Relaxed structures from a DFT study of the etch step (*N)2(*NH)Si(OH) + HF(g) → (*N)2SiF(OH)···*NH2 (HF adding across the Si-N back bond (to *NH)) on β-Si3N4(0001) with 6.0 NH2 and 6.0 NH per nm²

They can include metastable forms, forms that only their symmetry keeps from distorting, and reference structures, such as a clean host or a free molecule. Many lattices were held, and may come from another functional. Learned potentials proposed many of the starting structures, and made any amorphous part.

A slab (1 F, 45 H, 68 N, 1 O and 45 Si atoms), relaxed in r2SCAN+rVV10 with the first 60 atoms held:
160
Lattice="13.1581 0 0 -6.5791 11.3953 0 0 0 25" pbc="T T F"
H 10.907 0.976 6
H 6.859 1.361 6
H 1.971 1.461 6
H 4.328 4.775 6
H 0.28 5.159 6
H 8.55 5.26 6
H -2.251 8.573 6
H 6.859 8.958 6
H 1.971 9.058 6
H 4.546 1.866 6.36
H -0.657 2.727 6.36
H 9.269 3.005 6.359
H -2.033 5.664 6.36
H 5.922 6.525 6.36
H 2.689 6.803 6.359
H 4.546 9.463 6.36
H -0.657 10.323 6.36
H -3.89 10.602 6.359
N 8.772 0 7.197
Si 10.487 0.212 7.197
Si 7.731 1.379 7.197
Si 1.52 2.207 7.197
N -0.203 2.392 7.197
N 4.609 2.426 7.197
N 8.752 2.779 7.197
N 2.193 3.798 7.197
Si 3.908 4.011 7.197
Si 1.152 5.177 7.197
Si 8.099 6.006 7.197
N -1.97 6.225 7.197
N 6.376 6.191 7.197
N 2.173 6.577 7.197
N -4.386 7.597 7.197
Si -2.672 7.809 7.197
Si 7.731 8.975 7.197
Si 1.52 9.804 7.197
N -0.203 9.989 7.197
N 4.609 10.023 7.197
N -4.406 10.375 7.197
N 4.386 0 8.649
N 10.985 1.02 8.649
N 1.97 1.372 8.649
N 6.783 1.406 8.649
Si 5.059 1.591 8.649
Si -1.152 2.42 8.649
Si 9.251 3.586 8.649
N -2.193 3.799 8.649
N 4.406 4.818 8.649
N 0.203 5.205 8.649
N 8.549 5.171 8.649
Si -1.52 5.389 8.649
Si 5.427 6.218 8.649
Si 2.672 7.384 8.649
N 4.386 7.597 8.649
N -2.173 8.617 8.649
N 1.97 8.969 8.649
N 6.782 9.003 8.649
Si 5.059 9.188 8.649
Si -1.152 10.017 8.649
Si -3.908 11.183 8.649
Si 10.491 0.19 10.093
Si 7.739 1.376 10.095
N -0.213 2.393 10.089
N 4.624 2.419 10.09
N 8.768 2.779 10.094
N 2.196 3.79 10.118
Si 3.91 3.999 10.095
Si 1.166 5.175 10.094
Si 8.086 6.013 10.098
N -1.957 6.216 10.093
N 6.362 6.192 10.091
N 2.173 6.589 10.093
N -4.384 7.6 10.129
Si -2.665 7.802 10.103
Si 7.74 8.995 10.102
Si 1.496 9.799 10.101
N -0.226 9.991 10.099
N 4.621 10.008 10.097
N -4.41 10.406 10.104
N 2.197 11.386 10.123
Si 1.524 2.191 10.15
N 6.803 1.389 11.543
Si -1.193 2.41 11.491
Si 9.245 3.602 11.542
N 4.392 4.825 11.532
N 0.221 5.177 11.549
N 8.536 5.172 11.549
Si -1.493 5.394 11.548
Si 5.41 6.209 11.546
N 6.783 8.973 11.546
N 4.372 0.019 11.65
N 10.989 0.994 11.558
N 1.921 1.399 11.641
Si 5.084 1.598 11.55
N -2.191 3.804 11.634
Si 2.656 7.394 11.555
N -2.173 8.601 11.557
N 1.941 8.967 11.555
Si 5.074 9.171 11.553
Si -1.187 10.02 11.558
Si -3.941 11.225 11.585
N 4.374 7.595 11.65
N 4.681 2.52 12.925
N 8.758 2.709 12.914
N 6.412 6.189 12.932
N -2.01 6.258 12.924
N 2.153 6.531 12.944
N -0.179 10.007 12.942
N 4.559 10.034 12.945
N -4.443 10.268 12.901
Si 10.445 0.193 13.003
Si 7.715 1.359 13.012
N -0.209 2.397 12.963
Si 3.912 4.039 12.996
Si 1.166 5.143 13.009
Si 8.103 5.989 13.012
Si -2.688 7.83 13.022
Si 7.713 8.918 13.01
Si 1.511 9.794 13.013
N 2.213 3.787 13.144
N 8.771 7.562 13.187
N 2.172 11.385 13.152
Si 1.614 2.173 13.292
H -0.406 3.278 13.478
H -0.715 1.728 13.605
H 4.259 1.879 13.602
H -2.349 5.618 13.638
H 2.917 6.474 13.62
H 6.075 6.859 13.625
H 4.101 9.392 13.597
H -0.532 10.661 13.641
H -3.872 10.467 13.713
H 9.157 3.093 13.762
O 2.709 1.154 14.09
N 11.113 0.959 14.417
N 6.767 1.321 14.448
N 0.126 5.005 14.373
N 4.292 4.957 14.415
N 8.601 5.127 14.448
N -2.24 8.687 14.447
N 6.709 8.825 14.417
N 2.095 8.983 14.423
H 6.024 9.557 14.537
H 6.08 2.043 14.609
H 5.261 5.156 14.616
H -0.493 5.761 14.622
H 1.795 8.029 14.575
H -1.26 8.871 14.61
H 7.984 4.373 14.73
H 10.61 1.696 14.892
H 2.478 1.191 15.024
F 0.964 2.36 14.963
H 11.546 0.348 15.095
H 0.485 4.481 15.16
H 3.788 4.66 15.241
H 8.722 5.757 15.233
H 7.23 1.014 15.291
H -2.721 8.415 15.293
H 7.212 8.646 15.277
H 2.055 9.529 15.273

A slab (1 F, 45 H, 68 N, 1 O and 45 Si atoms), relaxed in r2SCAN+rVV10 with the first 60 atoms held:
160
Lattice="13.1581 0 0 -6.5791 11.3953 0 0 0 25" pbc="T T F"
H 10.907 0.976 6
H 6.859 1.361 6
H 1.971 1.461 6
H 4.328 4.775 6
H 0.28 5.159 6
H 8.55 5.26 6
H -2.251 8.573 6
H 6.859 8.958 6
H 1.971 9.058 6
H 4.546 1.866 6.36
H -0.657 2.727 6.36
H 9.269 3.005 6.359
H -2.033 5.664 6.36
H 5.922 6.525 6.36
H 2.689 6.803 6.359
H 4.546 9.463 6.36
H -0.657 10.323 6.36
H -3.89 10.602 6.359
N 8.772 0 7.197
Si 10.487 0.212 7.197
Si 7.731 1.379 7.197
Si 1.52 2.207 7.197
N -0.203 2.392 7.197
N 4.609 2.426 7.197
N 8.752 2.779 7.197
N 2.193 3.798 7.197
Si 3.908 4.011 7.197
Si 1.152 5.177 7.197
Si 8.099 6.006 7.197
N -1.97 6.225 7.197
N 6.376 6.191 7.197
N 2.173 6.577 7.197
N -4.386 7.597 7.197
Si -2.672 7.809 7.197
Si 7.731 8.975 7.197
Si 1.52 9.804 7.197
N -0.203 9.989 7.197
N 4.609 10.023 7.197
N -4.406 10.375 7.197
N 4.386 0 8.649
N 10.985 1.02 8.649
N 1.97 1.372 8.649
N 6.783 1.406 8.649
Si 5.059 1.591 8.649
Si -1.152 2.42 8.649
Si 9.251 3.586 8.649
N -2.193 3.799 8.649
N 4.406 4.818 8.649
N 0.203 5.205 8.649
N 8.549 5.171 8.649
Si -1.52 5.389 8.649
Si 5.427 6.218 8.649
Si 2.672 7.384 8.649
N 4.386 7.597 8.649
N -2.173 8.617 8.649
N 1.97 8.969 8.649
N 6.782 9.003 8.649
Si 5.059 9.188 8.649
Si -1.152 10.017 8.649
Si -3.908 11.183 8.649
Si 10.504 0.194 10.107
Si 7.739 1.382 10.099
Si 1.519 2.195 10.136
N -0.22 2.406 10.109
N 4.62 2.415 10.089
N 8.754 2.787 10.09
N 2.19 3.792 10.12
Si 3.908 3.996 10.096
Si 1.158 5.18 10.096
Si 8.073 6.01 10.101
N -1.967 6.22 10.079
N 6.348 6.177 10.102
N 2.175 6.587 10.09
N 8.77 7.595 10.13
Si -2.669 7.804 10.1
Si 7.741 8.988 10.102
Si 1.508 9.8 10.103
N -0.213 9.99 10.091
N 4.629 10.008 10.1
N -4.39 10.381 10.086
N 2.204 11.392 10.14
Si 5.081 1.586 11.544
Si -1.228 2.452 11.504
Si 9.211 3.616 11.541
N 0.199 5.2 11.544
Si -1.517 5.411 11.536
Si 2.67 7.391 11.55
Si -1.164 10.001 11.55
N 4.398 0.004 11.618
N 11.009 1.002 11.579
N 1.925 1.353 11.594
N 6.804 1.42 11.554
N 10.922 3.831 11.599
N 4.38 4.78 11.564
N 8.498 5.177 11.558
Si 5.399 6.177 11.568
N 4.388 7.584 11.641
N -2.149 8.584 11.552
N 1.95 8.964 11.557
N 6.809 9.012 11.562
Si 5.092 9.165 11.556
Si -3.902 11.186 11.552
N 4.563 2.435 12.93
N 8.756 2.718 12.923
N -2.036 6.249 12.921
N 2.186 6.492 12.92
N -0.157 10.017 12.931
N 4.549 10.017 12.929
N -4.281 10.227 12.889
Si 10.478 0.184 13.026
Si 7.724 1.357 13.018
N -0.323 2.631 13.039
Si 3.794 3.964 12.994
Si 1.163 5.129 12.993
Si 8.093 6.001 13.029
N 6.396 6.199 12.959
Si -2.693 7.831 13.021
Si 7.751 8.967 13.025
Si 1.533 9.798 13.019
N 2.092 3.693 13.139
Si 1.388 1.945 13.178
N 8.765 7.574 13.195
N 2.193 11.393 13.185
H -0.427 3.591 13.408
F 0.467 0.537 13.542
H 4.176 1.767 13.593
H -2.445 5.612 13.604
H 2.945 6.438 13.602
H 6.064 6.894 13.63
H 4.146 9.381 13.618
H -0.515 10.668 13.629
H -0.926 2.093 13.698
H 9.425 2.845 13.674
H -3.683 10.38 13.694
N 6.736 1.314 14.429
N 4.235 4.874 14.404
N 0.123 5.122 14.381
N 8.647 5.145 14.435
N -2.205 8.673 14.445
N 6.741 8.92 14.426
N 2.091 8.956 14.418
N 11.035 0.991 14.467
H 5.213 5.095 14.54
H -0.513 5.897 14.511
H 1.789 7.999 14.542
H 6.138 9.725 14.532
O 2.238 1.588 14.593
H 6.059 2.051 14.568
H 8.204 4.254 14.621
H -1.218 8.841 14.581
H 11.891 0.612 14.858
H 2.667 2.387 14.91
H 10.346 1.14 15.192
H 0.548 4.816 15.245
H 7.183 1.029 15.289
H 3.77 4.651 15.272
H 8.631 5.723 15.267
H -2.655 8.372 15.299
H 7.268 8.767 15.278
H 2.058 9.478 15.283

A slab (1 F, 45 H, 68 N, 1 O and 45 Si atoms), relaxed in r2SCAN+rVV10 with the first 60 atoms held:
160
Lattice="13.1581 0 0 -6.5791 11.3953 0 0 0 25" pbc="T T F"
H 10.907 0.976 6
H 6.859 1.361 6
H 1.971 1.461 6
H 4.328 4.775 6
H 0.28 5.159 6
H 8.55 5.26 6
H -2.251 8.573 6
H 6.859 8.958 6
H 1.971 9.058 6
H 4.546 1.866 6.36
H -0.657 2.727 6.36
H 9.268 3.005 6.359
H -2.033 5.664 6.36
H 5.922 6.525 6.36
H 2.69 6.803 6.359
H 4.546 9.463 6.36
H -0.657 10.323 6.36
H -3.89 10.602 6.359
N 8.772 0 7.197
Si 10.487 0.212 7.197
Si 7.731 1.378 7.197
Si 1.52 2.207 7.197
N -0.203 2.392 7.197
N 4.609 2.426 7.197
N 8.752 2.779 7.197
N 2.193 3.798 7.197
Si 3.908 4.011 7.197
Si 1.152 5.177 7.197
Si 8.099 6.006 7.197
N -1.97 6.225 7.197
N 6.376 6.19 7.197
N 2.173 6.577 7.197
N -4.386 7.597 7.197
Si -2.672 7.809 7.197
Si 7.731 8.975 7.197
Si 1.52 9.804 7.197
N -0.203 9.989 7.197
N 4.609 10.023 7.197
N -4.406 10.375 7.197
N 4.386 0 8.649
N 10.985 1.02 8.649
N 1.97 1.372 8.649
N 6.782 1.406 8.649
Si 5.059 1.591 8.649
Si -1.152 2.42 8.649
Si 9.251 3.586 8.649
N -2.193 3.798 8.649
N 4.406 4.818 8.649
N 0.203 5.205 8.649
N 8.549 5.171 8.649
Si -1.52 5.39 8.649
Si 5.427 6.218 8.649
Si 2.672 7.384 8.649
N 4.386 7.597 8.649
N -2.173 8.617 8.649
N 1.97 8.969 8.649
N 6.782 9.003 8.649
Si 5.059 9.188 8.649
Si -1.152 10.017 8.649
Si -3.908 11.183 8.649
Si 10.505 0.194 10.108
Si 7.739 1.381 10.099
Si 1.515 2.194 10.134
N -0.221 2.407 10.106
N 4.619 2.414 10.091
N 8.755 2.787 10.09
N 2.19 3.788 10.117
Si 3.908 3.995 10.099
Si 1.16 5.178 10.095
Si 8.073 6.01 10.101
N -1.968 6.22 10.082
N 6.349 6.18 10.102
N 2.176 6.586 10.09
N 8.769 7.596 10.133
Si -2.67 7.803 10.099
Si 7.741 8.992 10.104
Si 1.51 9.799 10.104
N -0.213 9.989 10.091
N 4.629 10.008 10.101
N -4.388 10.381 10.087
N 2.205 11.392 10.14
Si -1.223 2.451 11.505
Si 9.212 3.615 11.542
N 0.201 5.2 11.543
Si -1.513 5.406 11.536
Si -1.162 10.003 11.549
N 4.396 0.002 11.624
N 11.013 1.001 11.58
N 1.904 1.341 11.591
N 6.804 1.414 11.553
Si 5.081 1.588 11.551
N 10.924 3.828 11.602
N 4.375 4.788 11.563
N 8.502 5.178 11.559
Si 5.397 6.179 11.567
Si 2.672 7.388 11.552
N 4.39 7.588 11.641
N -2.149 8.584 11.553
N 1.951 8.962 11.557
N 6.811 9.025 11.566
Si 5.091 9.169 11.559
Si -3.904 11.188 11.556
N 4.584 2.447 12.93
N 8.753 2.718 12.924
N -2.027 6.24 12.928
N 2.189 6.489 12.921
N -0.157 10.017 12.933
N 4.552 10.021 12.934
N -4.282 10.241 12.912
Si 10.475 0.187 13.027
Si 7.721 1.357 13.018
N -0.304 2.627 13.029
Si 3.807 3.966 13.003
Si 1.17 5.124 12.989
Si 8.092 6.003 13.027
N 6.398 6.203 12.955
Si -2.686 7.815 13.014
Si 7.753 8.967 13.027
Si 1.534 9.796 13.018
N 2.1 3.691 13.12
Si 1.438 1.982 13.175
N 8.771 7.576 13.194
N 2.192 11.392 13.181
H -0.417 3.584 13.404
H 4.158 1.821 13.613
H -2.44 5.602 13.607
H 2.945 6.425 13.608
H 6.061 6.892 13.63
H 4.138 9.384 13.616
H -3.519 10.184 13.584
H -0.5 10.693 13.616
F 0.497 0.577 13.669
H -0.896 2.087 13.691
H 9.426 2.839 13.673
N 6.734 1.301 14.428
N 4.223 4.883 14.416
N 0.137 5.103 14.382
N 8.646 5.15 14.435
N -2.213 8.691 14.43
N 6.738 8.905 14.424
N 2.095 8.957 14.416
N 11.021 1 14.468
O 2.432 1.609 14.492
H 5.207 5.092 14.537
H -0.49 5.882 14.53
H 1.809 7.995 14.54
H -1.227 8.882 14.547
H 6.116 9.694 14.538
H 6.035 2.018 14.565
H 8.205 4.257 14.616
H 2.226 0.708 14.768
H 11.878 0.625 14.862
H 10.327 1.134 15.19
H 0.583 4.795 15.236
H 7.178 1.015 15.289
H 3.827 4.498 15.264
H 8.617 5.726 15.268
H -2.633 8.358 15.288
H 7.248 8.727 15.28
H 2.066 9.476 15.283
